Relaxed point defects in SrCu2SiSe4 (I-42m)

Each is one defect in a periodic cell, named by the atoms that it adds and removes. Nearby atoms may have rearranged, and its site needn't be the most stable one. Unless it was free, the lattice is the bulk crystal's, which may come from another functional.

One interstitial H atom (Cu12HSe24Si6Sr6, charge +1), relaxed in r2SCAN+rVV10:
49
Lattice="-6.5672 0 8.3331 -6.5672 0 -8.3331 -3.2836 -9.8507 -4.1666" pbc="T T T"
Se -8.536 -8.686 -9.764
H -9.739 -6.597 -8.322
Sr -6.643 -6.6 -8.344
Se -11.15 -8.608 -6.976
Se -8.511 -4.511 -6.919
Cu -9.835 -6.557 -6.714
Cu -6.494 -9.81 -6.143
Cu -6.464 -3.208 -6.1
Se -7.88 -7.864 -5.501
Se -11.815 -5.34 -5.534
Se -5.264 -5.27 -5.53
Se -7.904 -1.372 -5.398
Si -13.12 -6.613 -4.159
Si -6.548 -6.572 -4.173
Si -6.543 -0.057 -4.151
Sr -9.908 -3.342 -4.126
Se -11.821 -7.895 -2.806
Se -5.24 -7.869 -2.827
Se -7.852 -5.268 -2.85
Se -5.209 -1.298 -2.802
Cu -13.097 -3.353 -2.161
Cu -6.541 -3.268 -2.199
Cu -9.802 -6.6 -1.997
Cu -9.868 -0.051 -1.951
Cu -3.266 -6.629 -1.608
Se -4.571 -4.581 -1.363
Se -8.55 -2.02 -1.376
Se -1.971 -2.012 -1.377
Se -8.516 -8.588 -1.341
Se -11.155 -4.653 -1.29
Sr -6.558 -6.59 -0.005
Si -9.834 -3.318 -0.015
Si -3.257 -3.276 -0.003
Sr -6.569 -0.014 0
Se -11.142 -1.949 1.245
Se -11.146 -8.521 1.271
Se -8.516 -4.583 1.325
Se -4.593 -1.982 1.28
Cu -9.806 -6.563 1.98
Cu -9.715 -0.109 1.961
Cu -3.23 -0.03 2.003
Cu -6.495 -3.334 2.164
Se -7.865 -7.911 2.848
Se -7.818 -1.365 2.86
Sr -9.826 -3.31 4.147
Si -6.543 -0.015 4.17
Se -7.882 -5.308 5.481
Se -5.275 -1.326 5.523
Sr -6.602 -0.013 8.287

One interstitial H atom (Cu12HSe24Si6Sr6, charge -1), relaxed in r2SCAN+rVV10:
49
Lattice="-6.5672 0 8.3331 -6.5672 0 -8.3331 -3.2836 -9.8507 -4.1666" pbc="T T T"
Se -8.469 -8.538 -9.661
Se -10.944 -8.472 -6.985
Se -8.489 -4.528 -6.94
Cu -9.744 -6.46 -6.242
Cu -6.347 -3.421 -6.167
Se -7.586 -1.401 -5.578
Se -11.84 -5.259 -5.512
Se -7.848 -7.874 -5.417
Se -5.163 -5.372 -5.42
Si -13.155 -6.624 -4.267
Sr -9.854 -9.848 -4.168
Sr -9.846 -3.03 -4.186
H -9.875 -0.401 -4.155
Si -6.463 -0.011 -4.171
Si -6.545 -6.605 -4.074
Se -11.861 -7.865 -2.904
Se -7.882 -5.232 -2.868
Se -5.208 -1.313 -2.801
Se -5.304 -7.954 -2.712
Cu -9.755 -0.04 -2.571
Cu -13.32 -3.453 -2.175
Cu -6.529 -3.304 -2.059
Cu -3.354 -6.62 -2.016
Cu -9.894 -6.497 -2.036
Cu -3.269 -0.014 -2.034
Se -8.74 -8.508 -1.38
Se -11.195 -4.557 -1.409
Se -8.537 -1.944 -1.425
Se -2.024 -2.026 -1.279
Se -4.607 -4.624 -1.204
Si -9.825 -3.276 -0.106
Sr -6.575 -6.722 0.005
Sr -13.134 -6.517 -0.014
Sr -0.016 -0.008 -0.015
Si -3.309 -3.272 0.094
Se -8.537 -4.601 1.218
Se -11.131 -2 1.212
Se -11.244 -8.537 1.285
Se -4.582 -1.925 1.409
Cu -9.758 -6.625 2.015
Cu -9.847 -0.007 2.032
Cu -6.563 -3.302 2.089
Cu -3.27 -0.007 2.601
Se -7.834 -7.984 2.717
Se -7.926 -1.33 2.793
Sr -9.86 -3.269 4.152
Si -6.661 -0.027 4.164
Se -7.993 -5.366 5.359
Se -5.545 -1.41 5.572

One interstitial H atom (Cu12HSe24Si6Sr6, atomic moments summing to 0.8 μB), relaxed in r2SCAN+rVV10:
49
Lattice="-6.5672 0 8.3331 -6.5672 0 -8.3331 -3.2836 -9.8507 -4.1666" pbc="T T T"
Se -8.517 -8.734 -9.793
H -9.611 -6.595 -8.327
Sr -6.749 -6.595 -8.343
Se -11.173 -8.665 -6.969
Se -8.509 -4.439 -6.893
Cu -9.797 -6.584 -6.708
Cu -6.504 -9.825 -6.163
Cu -6.45 -3.212 -6.131
Se -7.875 -7.882 -5.479
Se -11.801 -5.33 -5.536
Se -5.264 -5.285 -5.531
Se -7.89 -1.349 -5.434
Si -13.119 -6.606 -4.17
Si -6.551 -6.568 -4.165
Si -6.54 -0.05 -4.17
Sr -9.888 -3.311 -4.135
Se -7.858 -5.258 -2.853
Se -11.818 -7.896 -2.831
Se -5.225 -7.854 -2.826
Se -5.21 -1.307 -2.84
Cu -13.109 -3.352 -2.151
Cu -6.509 -9.844 -2.135
Cu -6.555 -3.241 -2.134
Cu -9.803 -6.596 -2.009
Cu -9.885 -0.078 -2
Cu -3.253 -6.608 -1.62
Se -8.564 -2.042 -1.355
Se -1.967 -1.996 -1.359
Se -8.524 -8.571 -1.329
Se -11.177 -4.671 -1.288
Se -4.597 -4.518 -1.338
Sr -6.504 -6.596 -0.007
Si -9.84 -3.357 -0.011
Si -3.266 -3.246 0.016
Sr -6.581 -0.032 -0.022
Sr -0.023 -0.034 -0.025
Se -11.175 -8.514 1.243
Se -8.519 -4.624 1.321
Se -11.118 -1.982 1.257
Se -4.594 -1.944 1.303
Cu -9.814 -6.597 2.018
Cu -9.71 -0.097 1.984
Cu -6.497 -3.34 2.154
Se -7.86 -7.922 2.85
Se -7.82 -1.371 2.859
Sr -9.846 -3.309 4.147
Si -6.556 -0.006 4.167
Se -7.891 -5.299 5.465
Se -5.293 -1.327 5.515
